Relaxed point defects in YAl7N8 (Cm)

Each is one defect in a periodic cell, named by the atoms that it adds and removes. Nearby atoms may have rearranged, and its site needn't be the most stable one. Unless it was free, the lattice is the bulk crystal's, which may come from another functional.

N in place of one Al atom (Al27N33Y4, charge -6), loosely relaxed in r2SCAN:
64
Lattice="-5.0441 6.3774 5.5568 5.0441 6.3774 -5.5568 -5.1375 6.3774 -5.5602" pbc="T T T"
Al 0.134 11.304 -8.365
N -0.803 9.599 -7.666
Al -2.667 9.649 -7.453
Al -2.675 15.987 -7.37
N -0.691 12.72 -7.263
Al -2.537 12.791 -7.322
N -3.208 9.871 -5.667
Al -0.946 6.399 -5.56
Y -0.126 9.564 -5.622
N 2.345 6.419 -5.496
N 2.11 9.508 -5.481
Al -5.05 9.617 -5.472
N -2.993 12.836 -5.469
N -3.206 15.919 -5.478
Al -5.131 15.983 -5.481
Y -4.878 6.523 -5.449
N -0.427 7.809 -4.577
Al -2.563 11.222 -4.561
N -5.749 14.48 -4.551
Al 2.574 7.984 -4.511
N -5.766 11.075 -4.524
N -0.7 11.321 -4.481
Al -2.538 14.39 -4.539
N -5.658 17.435 -4.51
N -5.747 8.25 -4.445
N -3.784 6.43 -3.563
Al -0.085 4.845 -2.805
Al -4.896 7.857 -2.805
Al -0.039 7.939 -2.835
Al -5.114 11.146 -2.783
Al -0.015 11.207 -2.774
Al -5.092 14.419 -2.802
N 1.862 4.912 -2.738
N 1.893 7.959 -2.656
N -3.162 11.183 -2.688
N -3.147 14.305 -2.706
N -3.095 4.449 -2.488
N -0.823 6.419 -2.075
Al -7.591 12.712 -2.102
Al -2.752 6.452 -1.987
N -5.9 9.653 -2.034
N -5.664 12.798 -2.005
N -0.613 12.776 -2.022
N -0.501 3.159 -1.808
N -3.423 8.245 -1.817
N -0.538 9.597 -1.83
Al -2.495 12.759 -1.778
Al -2.407 3.027 -1.706
Al -2.437 9.689 -1.659
N -7.782 12.432 -0.375
Y -0.025 6.387 -0.092
Y -4.973 9.59 -0.124
N -3.093 6.329 0.124
Al -5.078 6.399 0.081
N -2.802 9.745 0.217
Al -2.501 4.707 0.945
Al -2.492 8.039 0.93
N -5.698 7.902 1.045
N -5.834 11.234 1.068
Al -2.364 11.288 1.063
Al -7.759 11.31 1.183
N -3.185 4.744 2.693
N -3.137 7.992 2.748
Al -5.031 7.958 2.777

N in place of one Al atom (Al27N33Y4, charge +3, atomic moments summing to 0.7 μB), loosely relaxed in r2SCAN:
64
Lattice="-5.0441 6.3774 5.5568 5.0441 6.3774 -5.5568 -5.1375 6.3774 -5.5602" pbc="T T T"
Al -0.078 10.993 -8.313
N -0.82 9.499 -7.537
Al -2.679 9.55 -7.412
Al -2.743 15.898 -7.419
Al -2.553 12.712 -7.343
N -0.659 12.417 -7.167
N -3.009 6.369 -5.506
N 2.204 9.547 -5.476
N -3.156 9.607 -5.515
Y -0.021 9.577 -5.548
Al -5.087 9.701 -5.533
N -2.946 12.752 -5.495
Al -5.148 15.939 -5.464
N -3.083 15.93 -5.525
Y -5.189 6.446 -5.446
Al -0.057 6.384 -5.443
N 2.005 6.425 -5.438
Al -0.058 12.725 -5.351
Al -2.592 7.985 -4.661
N -0.74 7.858 -4.471
N -5.732 11.08 -4.473
Al -2.529 11.197 -4.519
Al -2.54 14.318 -4.513
N -5.756 14.475 -4.47
N -5.768 17.402 -4.48
Al 2.492 8.018 -4.449
N -0.671 11.261 -4.402
N -5.638 8.264 -4.207
N -4.995 8.615 -3.072
N -3.67 8.321 -2.899
Al -0.05 4.805 -2.767
Al -5.036 11.278 -2.786
N -3.211 4.688 -2.721
N 1.868 4.804 -2.699
Al -0.094 7.942 -2.745
N 1.866 7.911 -2.673
N -3.17 11.201 -2.685
Al -0.015 11.187 -2.682
Al -5.115 14.351 -2.731
N -3.19 14.366 -2.695
N -5.669 9.429 -2.236
N -0.866 6.383 -2.046
N -0.694 12.757 -1.923
Al -2.461 3.132 -1.792
N -0.544 3.181 -1.786
N -0.596 9.541 -1.793
Al -7.592 12.743 -1.794
N -5.651 12.729 -1.77
Al -2.57 12.796 -1.799
Al -2.648 6.143 -1.712
Al -2.504 9.701 -1.745
Y 0.008 6.431 -0.055
Y -5.131 9.528 -0.056
N -3.121 6.365 0.097
N -2.951 9.571 0.063
Al -2.499 7.998 1.042
Al -2.521 11.138 1.046
Al -7.586 11.177 1.006
Al -2.475 4.762 1.055
N -5.708 7.851 1.11
N -5.703 11.264 1.051
Al -5.042 7.927 2.837
N -3.114 4.771 2.866
N -3.139 7.922 2.852

N in place of one Al atom (Al27N33Y4, charge +1, atomic moments summing to 0.7 μB), loosely relaxed in r2SCAN:
64
Lattice="-5.0441 6.3774 5.5568 5.0441 6.3774 -5.5568 -5.1375 6.3774 -5.5602" pbc="T T T"
Al -0.109 11.038 -8.272
N -0.82 9.463 -7.567
Al -2.673 9.558 -7.412
Al -2.679 15.88 -7.425
Al -2.444 12.689 -7.312
N -0.596 12.455 -7.188
Y -0.038 9.646 -5.579
N -2.988 6.377 -5.501
Al -0.051 6.391 -5.459
N 2.191 9.546 -5.469
N -3.143 9.615 -5.511
Al -5.09 9.679 -5.502
N -2.979 12.765 -5.478
Al -5.149 15.928 -5.463
N -3.082 15.93 -5.526
Y -5.172 6.428 -5.389
N 2.002 6.419 -5.435
Al -0.092 12.708 -5.406
Al -2.576 8.001 -4.627
N -0.706 7.887 -4.509
N -5.734 11.099 -4.49
Al -2.533 11.215 -4.511
Al -2.551 14.311 -4.505
N -5.753 14.447 -4.49
N -5.781 17.37 -4.469
Al 2.525 8.015 -4.436
N -0.68 11.276 -4.356
N -5.609 8.264 -4.237
N -4.973 8.556 -3.04
Al -0.088 4.836 -2.769
Al -0.085 7.948 -2.766
N -3.558 8.197 -2.835
Al -5.047 11.229 -2.788
N -3.221 4.692 -2.733
N 1.847 4.812 -2.694
N 1.876 7.899 -2.663
N -3.167 11.198 -2.677
Al -0.009 11.187 -2.661
Al -5.115 14.333 -2.745
N -3.185 14.367 -2.679
N -5.643 9.452 -2.208
N -0.957 6.425 -2.094
N -0.683 12.761 -1.879
Al -2.471 3.172 -1.791
N -0.549 3.196 -1.782
Al -2.854 6.329 -1.821
N -0.594 9.54 -1.787
Al -2.516 9.659 -1.773
Al -7.583 12.742 -1.792
N -5.647 12.715 -1.783
Al -2.564 12.79 -1.788
Y -0.026 6.416 -0.123
Y -5.133 9.488 -0.053
N -3.13 6.369 0.097
N -2.951 9.56 0.059
Al -2.477 4.78 1.035
Al -2.504 7.978 1.032
Al -7.583 11.173 1.017
N -5.699 11.264 1.03
N -5.721 7.826 1.134
Al -2.528 11.129 1.051
N -3.101 4.766 2.872
Al -5.051 7.927 2.855
N -3.143 7.922 2.854

N in place of one Al atom (Al27N33Y4, charge -1, atomic moments summing to 0.7 μB), loosely relaxed in r2SCAN:
64
Lattice="-5.0441 6.3774 5.5568 5.0441 6.3774 -5.5568 -5.1375 6.3774 -5.5602" pbc="T T T"
Al -0.071 11.158 -8.287
N -0.806 9.589 -7.574
Al -2.725 9.672 -7.428
Al -2.56 12.784 -7.374
N -0.653 12.752 -7.357
Al -2.726 15.968 -7.381
N -3.324 9.991 -5.685
N -2.596 6.372 -5.509
N 1.954 6.376 -5.523
Y -4.865 6.513 -5.498
Y -0.457 9.411 -5.457
Al -5.148 9.632 -5.48
N 1.884 9.557 -5.499
Y -5.145 12.694 -5.54
Al -0.097 12.728 -5.457
N -2.965 12.886 -5.522
Al -5.209 15.983 -5.476
N -3.202 15.998 -5.489
N -1.958 7.558 -5.017
Al 2.49 8.012 -4.573
Al -2.607 11.281 -4.561
N -0.656 7.439 -4.471
N -5.812 8.137 -4.497
N -5.908 11.015 -4.459
Al -2.56 14.404 -4.539
N -5.735 14.479 -4.483
N -5.686 17.527 -4.508
N -0.717 11.293 -4.447
Al -0.033 4.78 -2.755
N 1.89 4.885 -2.788
Al -5.155 11.104 -2.77
N -3.193 4.787 -2.716
Al -0.07 7.87 -2.708
Al -5.159 8.033 -2.732
N 1.838 7.963 -2.739
N -3.215 11.171 -2.714
Al -0.057 11.218 -2.715
Al -5.083 14.412 -2.749
N -3.18 14.399 -2.708
N -3.366 8.054 -2.344
N -0.791 6.33 -1.977
N -5.927 9.594 -1.999
N -0.562 9.544 -1.87
Al -7.494 12.782 -1.9
N -5.595 12.757 -1.866
N -0.707 12.768 -1.896
Al -2.567 3.212 -1.759
N -0.633 3.191 -1.794
Al -2.68 6.428 -1.792
Al -2.48 9.57 -1.826
Al -2.587 12.778 -1.828
Y -4.927 9.385 -0.106
Al -4.98 12.521 -0.005
N -3.145 6.383 0.13
N -2.754 9.626 0.083
Al -2.633 4.741 1.026
Al -2.464 8.004 1.037
N -5.619 11.081 1.029
Al -2.428 11.216 1.002
N -5.736 7.832 1.111
Al -7.478 11.094 1.06
Al -5.107 7.96 2.844
N -3.195 4.854 2.892
N -3.156 7.981 2.868

N in place of one Al atom (Al27N33Y4, charge -3, atomic moments summing to 0.7 μB), loosely relaxed in r2SCAN:
64
Lattice="-5.0441 6.3774 5.5568 5.0441 6.3774 -5.5568 -5.1375 6.3774 -5.5602" pbc="T T T"
Al -0.089 11.139 -8.284
N -0.849 9.553 -7.641
Al -2.74 9.631 -7.463
N -0.667 12.716 -7.361
Al -2.56 12.755 -7.375
Al -2.74 15.952 -7.364
N -3.313 9.903 -5.723
Y -0.255 9.487 -5.577
Y -5.123 12.686 -5.567
N 2.243 6.381 -5.526
Y -4.987 6.509 -5.53
N 2.015 9.547 -5.534
Al -5.134 9.608 -5.487
N -2.95 12.805 -5.517
Al -0.074 12.757 -5.48
N -3.239 15.869 -5.479
Al -5.202 15.957 -5.448
Al 2.499 7.967 -4.568
Al -2.575 11.177 -4.579
Al -2.549 14.343 -4.559
N -0.291 7.582 -4.542
N -5.852 11.018 -4.479
N -0.695 11.317 -4.488
N -5.749 14.436 -4.502
N -5.637 17.485 -4.482
N -5.777 8.178 -4.441
N -1.309 8.439 -3.962
Al -0.066 4.822 -2.798
N 1.866 4.866 -2.81
Al -5.152 11.111 -2.772
Al -0.05 11.188 -2.754
Al -5.122 14.362 -2.768
N -3.229 4.754 -2.681
Al -0.043 7.923 -2.689
N 1.889 7.95 -2.681
Al -5.184 8.039 -2.688
N -3.199 11.134 -2.721
N -3.195 14.358 -2.723
N -3.438 8.043 -2.198
N -0.797 6.356 -1.996
N -5.936 9.626 -1.966
Al -7.656 12.708 -1.98
N -0.671 12.775 -2.006
N -5.727 12.743 -1.939
Al -2.53 3.177 -1.791
N -0.615 3.187 -1.833
Al -2.68 6.415 -1.797
Al -2.424 9.527 -1.837
Al -2.561 12.749 -1.803
N -0.5 9.615 -1.739
Y -4.911 9.541 -0.084
N -7.837 12.496 -0.143
Al -5.937 12.614 -0.024
N -3.122 6.345 0.121
N -2.736 9.623 0.095
Al -2.575 4.712 0.99
N -5.715 7.883 1.035
Al -2.474 7.986 0.999
Al -7.692 11.029 1.026
Al -2.394 11.233 0.983
N -5.823 11.118 1.069
N -3.207 4.761 2.775
Al -5.103 7.967 2.78
N -3.188 7.966 2.798

N in place of one Al atom (Al27N33Y4, charge -5, atomic moments summing to 0.7 μB), loosely relaxed in r2SCAN:
64
Lattice="-5.0441 6.3774 5.5568 5.0441 6.3774 -5.5568 -5.1375 6.3774 -5.5602" pbc="T T T"
Al 0.024 11.205 -8.31
N -0.824 9.576 -7.64
Al -2.687 9.641 -7.441
Al -2.681 15.986 -7.377
N -0.677 12.72 -7.286
Al -2.538 12.792 -7.331
N -3.215 9.877 -5.664
Al -0.964 6.401 -5.552
Y -0.127 9.536 -5.598
N 2.378 6.42 -5.5
Y -4.922 6.49 -5.481
N 2.122 9.516 -5.491
Al -5.05 9.614 -5.467
N -2.976 12.842 -5.48
N -3.208 15.924 -5.482
Al -5.138 15.975 -5.482
N -0.425 7.79 -4.559
Al -2.56 11.227 -4.563
Al 2.59 7.985 -4.518
N -5.771 11.062 -4.512
N -0.693 11.322 -4.49
Al -2.532 14.393 -4.544
N -5.738 14.479 -4.536
N -5.646 17.434 -4.49
N -5.703 8.217 -4.434
N -3.668 6.354 -3.547
Al -0.074 4.853 -2.807
Al -0.029 7.936 -2.823
Al -5.113 11.142 -2.776
Al -0.01 11.212 -2.782
Al -5.092 14.406 -2.788
N 1.87 4.906 -2.747
Al -4.978 7.92 -2.733
N 1.906 7.961 -2.667
N -3.161 11.198 -2.692
N -3.147 14.332 -2.708
N -3.188 4.491 -2.511
N -0.806 6.413 -2.053
Al -7.602 12.72 -2.104
N -5.898 9.632 -2.023
N -5.674 12.79 -1.99
N -0.613 12.783 -2.028
Al -2.716 6.498 -1.942
N -3.4 8.26 -1.925
N -0.524 3.18 -1.816
N -0.526 9.602 -1.832
Al -2.498 12.773 -1.786
Al -2.428 3.07 -1.724
Al -2.425 9.704 -1.683
N -7.81 12.459 -0.37
Y -0.009 6.374 -0.067
Y -4.958 9.611 -0.111
Al -5.079 6.402 0.083
N -3.088 6.353 0.109
N -2.783 9.733 0.193
Al -2.5 4.72 0.942
Al -2.476 8.046 0.949
N -5.692 7.911 1.035
Al -7.753 11.249 1.12
N -5.845 11.23 1.072
Al -2.365 11.283 1.055
N -3.179 4.749 2.691
N -3.145 7.999 2.747
Al -5.039 7.97 2.773

Y in place of one N atom (Al28N31Y5, charge +2), loosely relaxed in r2SCAN:
64
Lattice="-5.0441 6.3774 5.5568 5.0441 6.3774 -5.5568 -5.1375 6.3774 -5.5602" pbc="T T T"
Y -0.13 12.752 -11.056
Al -0.066 11.123 -8.181
Al -2.665 9.54 -7.364
N -0.794 9.556 -7.444
Al -2.661 15.968 -7.365
Al -2.52 12.753 -7.267
N -0.618 12.753 -7.285
N -2.898 6.379 -5.513
N -3.266 9.447 -5.546
N 2.189 9.44 -5.49
Y -5.145 12.755 -5.478
Al -5.226 15.987 -5.45
N -3.249 16.059 -5.541
Y -0.016 9.491 -5.436
Al -0.501 6.396 -5.299
N -2.919 12.751 -5.327
Al -2.71 10.923 -4.663
Al -2.709 14.577 -4.654
Al -2.689 7.96 -4.455
N -5.788 10.994 -4.479
N -5.789 14.517 -4.478
Al 2.614 7.882 -4.357
N -5.693 8.104 -4.357
N -0.777 11.326 -4.407
N -5.682 17.398 -4.355
N -0.868 7.922 -4.303
Al -1.744 12.742 -3.542
Al -5.167 11.073 -2.761
N -3.192 11.057 -2.846
Al -5.17 14.438 -2.758
N -3.198 14.454 -2.84
Al -0.043 4.826 -2.656
Al -0.049 7.932 -2.651
Al 0.045 11.113 -2.663
N -3.22 4.766 -2.611
N 1.889 4.813 -2.576
N 1.885 7.94 -2.571
Al -5.115 8.006 -2.626
N -3.229 7.991 -2.604
N -0.697 12.751 -2.033
N -0.747 6.377 -1.911
N -5.835 9.576 -1.892
N -5.648 12.752 -1.862
Al -2.471 3.198 -1.806
N -0.563 3.179 -1.774
Al -2.612 6.378 -1.786
Al -2.472 9.559 -1.801
N -0.563 9.576 -1.762
Al -7.576 12.753 -1.837
Y -3.16 12.761 -1.305
Al -0.106 3.141 0.106
Al -5.04 6.373 0.059
N -3.111 6.378 0.111
Y -5.074 9.625 0.122
N -2.872 9.7 0.07
Al -2.495 4.721 1.022
Al -2.497 8.036 1.021
Al -7.716 11.179 1.098
N -5.825 7.792 1.153
N -5.885 11.23 1.237
Al -2.413 11.241 1.2
N -3.129 4.788 2.828
N -3.129 7.963 2.827
Al -5.001 8.011 2.893

Y in place of one N atom (Al28N31Y5, charge +4), loosely relaxed in r2SCAN:
64
Lattice="-5.0441 6.3774 5.5568 5.0441 6.3774 -5.5568 -5.1375 6.3774 -5.5602" pbc="T T T"
Al -0.029 11.274 -8.281
N -0.929 9.666 -7.662
Al -2.562 12.729 -7.383
N -0.641 12.796 -7.313
Al -2.844 9.52 -7.195
Y -0.047 9.67 -5.594
Al -5.099 16.043 -5.559
N -3.169 16.063 -5.559
N -2.695 6.431 -5.513
Y -4.89 6.568 -5.472
N 2.138 9.64 -5.535
N -3.019 12.76 -5.452
Al -0.629 6.501 -5.448
N -3.317 9.473 -5.419
Al -0.157 12.739 -5.449
Al -2.691 14.505 -4.699
Al -2.731 11.038 -4.626
N -5.754 17.545 -4.557
Al 2.436 8.036 -4.492
Al -2.559 8.037 -4.43
N -0.728 8.033 -4.413
N -5.85 8.138 -4.414
N -5.771 11.122 -4.445
N -0.856 11.341 -4.359
N -5.928 14.703 -4.442
Al -2.069 12.834 -3.123
N -3.205 14.412 -2.867
N -3.204 4.766 -2.729
Al 0.022 4.837 -2.729
N -3.256 7.957 -2.684
Al -0.004 7.952 -2.72
Al -5.186 8.054 -2.69
Al 0 11.139 -2.683
Al -5.107 11.187 -2.706
N -3.151 11.167 -2.712
Al -5.102 14.415 -2.737
N 1.924 4.709 -2.64
N 1.888 7.977 -2.618
N -0.747 6.384 -1.988
Al -2.476 9.447 -1.851
Al -7.676 9.613 -1.868
N -5.798 9.639 -1.92
Al -7.554 12.758 -1.889
Al -2.488 3.165 -1.838
N -0.568 3.207 -1.791
Al -2.626 6.351 -1.837
N -0.578 9.566 -1.787
N -0.742 12.727 -1.846
N -5.652 12.823 -1.844
Y -2.629 11.868 -0.436
Y -0.076 6.505 0.041
Al -0.212 3.233 0.132
N -3.196 6.342 0.052
Y -5.129 9.497 0.115
N -2.917 9.575 0.07
Al -2.509 4.787 1.022
Al -2.63 7.853 0.962
Al -7.556 11.176 1.05
N -5.676 11.301 1.083
N -5.902 7.734 1.24
Al -1.896 10.068 1.741
N -3.16 4.833 2.829
N -3.184 7.967 2.833
Al -5.075 7.995 2.914

Y in place of one N atom (Al28N31Y5, charge +6), loosely relaxed in r2SCAN:
64
Lattice="-5.0441 6.3774 5.5568 5.0441 6.3774 -5.5568 -5.1375 6.3774 -5.5602" pbc="T T T"
Al -0.005 11.259 -8.28
N -0.927 9.631 -7.67
N -0.606 12.789 -7.363
Al -2.778 16.012 -7.363
Al -2.507 12.768 -7.326
Al -2.834 9.541 -7.201
Al -0.903 6.458 -5.558
Y -0.006 9.57 -5.635
Al -5.08 16.011 -5.57
N -2.778 6.39 -5.531
Al -5.173 9.61 -5.509
N 2.188 9.597 -5.497
Al -0.139 12.74 -5.489
N -2.979 12.774 -5.497
N -3.141 15.993 -5.503
N -3.231 9.569 -5.419
Y 1.951 5.54 -4.749
Al -2.586 11.149 -4.593
Al -2.547 14.391 -4.623
N -0.724 7.919 -4.487
N -5.652 8.051 -4.531
N -5.805 11.078 -4.545
N -0.726 11.26 -4.514
N -5.937 14.657 -4.476
N -5.774 17.492 -4.499
Al -2.6 8.075 -4.429
Al 2.896 8.652 -4.102
Al -0.045 7.94 -2.772
Al -5.177 11.138 -2.812
Al -0.06 11.179 -2.801
Al -5.14 14.386 -2.758
N -3.234 14.442 -2.784
N -3.162 4.762 -2.704
Al -0.062 4.801 -2.7
N 1.928 4.757 -2.697
N 1.874 7.907 -2.738
Al -5.071 7.968 -2.746
N -3.239 11.13 -2.694
N -3.187 8.042 -2.625
Al -2.514 12.796 -2.405
N -5.998 9.534 -2.2
N -0.733 6.379 -2.005
Al -7.616 12.776 -1.975
N -0.766 12.778 -2.028
N -5.698 12.782 -1.888
Al -2.443 3.194 -1.794
N -0.538 3.191 -1.824
Al -2.6 6.388 -1.842
Al -2.438 9.602 -1.76
N -0.526 9.584 -1.816
Y -5.159 9.537 -0.166
Y -10.02 12.759 -0.091
N -3.189 6.346 -0.002
Y -0.039 6.489 0.02
N -2.942 9.652 0.157
Al -2.724 7.856 0.903
Al -2.542 4.859 0.96
N -5.725 7.875 1.045
N -5.561 11.333 1.017
Al -7.57 11.133 1.076
Al -1.732 9.822 1.763
N -3.203 4.843 2.795
Al -5.096 8.001 2.772
N -3.169 8.007 2.796

Y in place of one N atom (Al28N31Y5, charge -2), loosely relaxed in r2SCAN:
64
Lattice="-5.0441 6.3774 5.5568 5.0441 6.3774 -5.5568 -5.1375 6.3774 -5.5602" pbc="T T T"
Al -0.037 11.132 -8.246
N -0.75 9.547 -7.58
Al -2.598 9.606 -7.459
Al -2.456 12.8 -7.35
N -0.534 12.629 -7.159
Al -2.746 15.981 -7.078
Al 2.002 7.633 -5.853
Al -4.969 9.541 -5.655
N 2.051 9.963 -5.697
N -3.01 9.659 -5.595
N -3.09 6.436 -5.525
Al -0.143 6.49 -5.506
Y -0.118 9.486 -5.516
Y -5.029 12.726 -5.493
Y 4.815 6.618 -5.398
N -2.85 12.765 -5.432
Al -5.164 15.975 -5.368
N -3.159 16.005 -5.282
Al -2.434 11.155 -4.591
Al -2.718 8.004 -4.486
N -5.803 10.933 -4.492
Al -2.485 14.356 -4.47
N -0.587 11.296 -4.371
N -5.676 14.449 -4.408
N -5.73 17.45 -4.425
N -0.89 7.859 -4.303
N -3.191 10.971 -2.874
Al 0.005 4.92 -2.788
N -3.177 4.846 -2.728
N 1.93 4.869 -2.739
Al -5.122 11.07 -2.746
Al 0.044 11.165 -2.66
Al -5.016 7.784 -2.603
N -3.156 7.988 -2.566
Al -0.072 7.962 -2.64
Al -5.064 14.325 -2.628
N -3.105 14.311 -2.595
N 1.769 8.002 -2.267
N -0.488 3.3 -1.959
N -5.867 9.476 -1.967
Al -2.488 12.473 -2.049
N -0.651 12.747 -1.996
N -0.733 6.37 -1.896
N -5.742 12.68 -1.875
Al -2.394 3.346 -1.847
Al -2.583 6.386 -1.759
Al -7.634 12.767 -1.781
Al -2.444 9.537 -1.747
N -0.545 9.611 -1.705
N -3.263 12.146 -0.346
Y -4.997 9.708 0.03
N -3.095 6.517 0.12
N -2.818 9.494 0.11
Al -5.077 6.389 0.206
Al -2.557 4.985 0.957
Al -2.447 11.13 0.996
Al -7.633 11.308 1.049
N -5.669 7.929 1.088
Al -2.422 8.001 1.082
N -5.776 11.403 1.08
Y -1.899 2.513 1.611
Al -5.044 7.978 2.833
N -3.098 4.754 2.871
N -3.127 7.967 2.861

Y in place of one N atom (Al28N31Y5, charge -4), loosely relaxed in r2SCAN:
64
Lattice="-5.0441 6.3774 5.5568 5.0441 6.3774 -5.5568 -5.1375 6.3774 -5.5602" pbc="T T T"
Al 0.031 11.093 -8.172
N -0.729 9.514 -7.513
Al -2.582 9.596 -7.411
Al -2.413 12.791 -7.344
N -0.512 12.606 -7.155
Al -2.706 16.005 -7.077
N 2.078 9.99 -5.718
N -2.978 6.435 -5.574
N -3.136 9.701 -5.612
Y -4.975 12.746 -5.562
Al -0.828 6.652 -5.513
Y 4.693 6.556 -5.427
Y -0.007 9.408 -5.424
N -2.811 12.736 -5.427
Al -5.084 15.947 -5.372
Al 1.647 7.146 -5.277
N -3.119 16.037 -5.286
N -5.792 10.946 -4.558
Al -2.451 11.135 -4.581
Al -2.459 14.363 -4.545
Al -2.968 8.11 -4.429
N -0.605 11.272 -4.407
N -5.645 14.431 -4.414
N -5.586 17.384 -4.349
N -1.181 8.01 -4.204
Al 0.017 4.947 -2.835
Al 0.042 7.994 -2.766
Al -5.133 11.076 -2.815
N -3.199 11.051 -2.845
N -3.133 4.85 -2.69
N 1.96 4.844 -2.735
Al 0.036 11.163 -2.694
N -3.093 14.335 -2.741
Al -5.049 7.777 -2.6
Al -5.041 14.287 -2.59
N -3.221 8.052 -2.441
Al -2.426 12.641 -2.062
N -0.55 12.817 -2.098
N -0.504 3.315 -2.037
N -0.692 6.408 -1.961
N 1.806 7.996 -2.04
N -5.874 9.5 -2.004
N -5.851 12.634 -1.996
Al -7.725 12.741 -1.892
Al -2.416 3.227 -1.832
Al -2.547 6.427 -1.772
Al -2.414 9.621 -1.703
N -0.519 9.644 -1.687
N -2.611 12.046 -0.363
Al 0.07 3.17 -0.169
Y -4.973 9.76 -0.021
N -3.074 6.517 0.122
Al -5.061 6.378 0.196
N -2.816 9.472 0.156
Al -2.52 4.983 0.924
N -5.633 7.967 1.005
N -5.793 11.441 1.038
Al -2.383 7.981 1.078
Al -2.292 11.004 1.078
Al -7.666 11.285 1.084
Y -1.971 2.521 1.601
N -3.12 4.727 2.818
Al -5.01 8.032 2.759
N -3.11 7.998 2.834

Y in place of one N atom (Al28N31Y5, charge +3, atomic moments summing to 0.6 μB), loosely relaxed in r2SCAN:
64
Lattice="-5.0441 6.3774 5.5568 5.0441 6.3774 -5.5568 -5.1375 6.3774 -5.5602" pbc="T T T"
Al -0.06 11.127 -8.187
N -0.789 9.557 -7.454
Al -2.663 9.538 -7.358
Al -2.663 15.971 -7.358
Al -2.514 12.754 -7.261
N -0.609 12.754 -7.283
Y -5.12 6.377 -5.502
N -2.819 6.377 -5.51
N 2.177 9.428 -5.483
N -3.254 9.45 -5.535
Y -5.156 12.754 -5.502
N -3.253 16.058 -5.534
Al -0.758 6.377 -5.368
Y -0.025 9.552 -5.441
N -2.93 12.754 -5.327
Al -2.722 10.941 -4.658
Al -2.722 14.567 -4.657
N -5.79 10.997 -4.478
N -5.79 14.511 -4.478
N -0.808 7.912 -4.355
Al -2.659 7.995 -4.438
N -5.674 8.097 -4.368
N -0.794 11.344 -4.387
N -5.674 17.411 -4.368
Al 2.647 7.925 -4.325
Al -1.769 12.753 -3.519
Al -5.163 11.066 -2.764
N -3.19 11.086 -2.828
Al -5.163 14.443 -2.764
N -3.191 14.424 -2.827
Al -0.034 4.828 -2.673
Al -0.035 7.926 -2.673
Al 0.03 11.117 -2.656
N -3.212 4.754 -2.612
N 1.895 4.81 -2.567
N 1.895 7.944 -2.567
Al -5.104 8.004 -2.63
N -3.212 8 -2.612
N -0.729 12.754 -2
N -0.75 6.377 -1.943
N -5.833 9.575 -1.897
Al -7.592 12.754 -1.881
Al -2.465 3.188 -1.797
N -0.56 3.186 -1.774
Al -2.609 6.377 -1.79
Al -2.465 9.566 -1.797
N -0.56 9.567 -1.773
N -5.637 12.754 -1.829
Y -3.198 12.755 -1.265
Al -0.096 3.148 0.103
Al -5.048 6.377 0.071
N -3.113 6.377 0.108
Y -5.069 9.579 0.116
Al -0.095 9.605 0.103
N -2.868 9.704 0.074
Al -2.497 4.724 1.019
Al -2.497 8.03 1.019
Al -7.702 11.136 1.119
N -5.839 7.786 1.17
N -5.851 11.219 1.201
Al -2.397 11.205 1.232
N -3.137 4.792 2.828
N -3.137 7.961 2.828
Al -5.014 8.014 2.901

Y in place of one N atom (Al28N31Y5, charge +1, atomic moments summing to 0.5 μB), loosely relaxed in r2SCAN:
64
Lattice="-5.0441 6.3774 5.5568 5.0441 6.3774 -5.5568 -5.1375 6.3774 -5.5602" pbc="T T T"
Al -0.082 11.119 -8.19
Al -2.668 9.54 -7.365
N -0.798 9.559 -7.438
Al -2.668 15.968 -7.365
Al -2.519 12.754 -7.294
N -0.623 12.754 -7.3
N -2.986 6.377 -5.515
Y 4.939 6.377 -5.486
N -3.271 9.444 -5.547
N 2.217 9.559 -5.485
Y -5.099 12.754 -5.469
N -3.27 16.064 -5.547
Y 0.016 9.441 -5.443
N -2.879 12.754 -5.326
Al -0.324 6.378 -5.245
Al -2.687 10.901 -4.649
Al -2.687 14.607 -4.649
Al -2.699 7.932 -4.469
N -5.771 11.02 -4.457
N -5.771 14.488 -4.457
Al 2.567 7.909 -4.427
N -5.724 8.124 -4.355
N -0.757 11.314 -4.419
N -5.724 17.383 -4.355
N -0.884 7.887 -4.293
Al -1.719 12.753 -3.575
N -3.185 11.038 -2.843
N -3.186 14.472 -2.843
Al -5.158 11.079 -2.735
Al 0.052 11.116 -2.667
Al -5.158 14.43 -2.735
N -3.24 4.777 -2.616
Al -0.058 4.823 -2.648
N 1.879 4.809 -2.59
Al -0.058 7.93 -2.648
N 1.878 7.945 -2.59
Al -5.126 8.012 -2.634
N -3.24 7.977 -2.616
N -0.696 12.754 -2.052
N -0.751 6.377 -1.892
N -5.842 9.572 -1.881
N -5.651 12.754 -1.852
Al -2.477 3.22 -1.801
N -0.566 3.179 -1.771
Al -2.619 6.377 -1.784
Al -2.477 9.534 -1.801
N -0.565 9.575 -1.77
Al -7.575 12.754 -1.801
Y -3.152 12.755 -1.286
Al -5.035 6.377 0.045
Al -0.123 3.156 0.117
N -3.117 6.377 0.11
N -2.828 9.573 0.072
Al -0.122 9.597 0.117
Y -5.029 9.69 0.114
Al -2.484 4.766 1.029
Al -2.484 7.988 1.029
N -5.802 7.816 1.138
Al -7.742 11.199 1.088
Al -2.476 11.22 1.13
N -5.927 11.245 1.264
N -3.122 4.797 2.837
N -3.122 7.957 2.837
Al -4.992 8.015 2.889
